Crystal record: CaSnBi2O8 (Immm)

This crystal was modelled from CaSnAs2O8 (C2/m; itself a constructed crystal) by replacing As by Bi, then rearranging the Ca and Bi atoms into a pattern of space group Immm.

VASP relaxed the cell in r2SCAN, with PBE PAW potentials (O, Ca_sv, Sn_d, Bi_d), a 520 eV cutoff, Gaussian smearing of 0.02 eV. A copy was also relaxed with the machine-learned potential MACE-MPA-0+D3(BJ).

Computing times, on virtual CPUs of a shared Intel Xeon server
Method | k-points | One run
r2SCAN (VASP) | 4×4×4 | 4 min on 6 CPUs
mBEEF (VASP) | 4×4×4 | 4.3 min on 6 CPUs
HSE06 (VASP) | 2×2×2 | 4.7 min on 16 CPUs
MACE-MPA-0+D3(BJ) | n/a | under 1 s on 1 CPU
One run is the wall time to compute the 24-atom cell from scratch, at fixed geometry with those k-points, plus any analysis of its bands, orbitals and charges, which differs between methods.

data_CaSnBi2O8
_symmetry_space_group_name_H-M 'Immm'
_symmetry_Int_Tables_number 71
_cell_length_a 7.016
_cell_length_b 7.118
_cell_length_c 13.376
_cell_angle_alpha 90
_cell_angle_beta 90
_cell_angle_gamma 90
loop_
_atom_site_label
_atom_site_fract_x
_atom_site_fract_y
_atom_site_fract_z
O1 0.2274 0.5 0
O2 0.3107 0 0
O3 0.3008 0 0.2426
O4 0 0.1829 0.118
O5 0 0.1933 0.3678
Bi1 0 0 0.2402
Ca1 0 0.5 0.1174
Bi2 0.5 0 0.1279
Sn1 0 0 0.5
Sn2 0 0 0

Ca has 6 O at 2.24 to 2.34 Å; Sn has 6 O at 1.91 to 2.24 Å; Bi has 6 O at 2.08 to 2.19 Å.

Method | Formation energy (eV/atom) | Volume per atom (Å³) | Bulk modulus (GPa)
r2SCAN | −1.508 | 13.92 | n/a
MACE-MPA-0+D3(BJ) | −1.609 | 14.27 | 112

It has no band gap in r2SCAN.

At 0 K, MACE-MPA-0+D3(BJ) finds no imaginary vibration at the zone centre. In r2SCAN another ordering, of space group Cmmm, lies 54 meV/atom lower.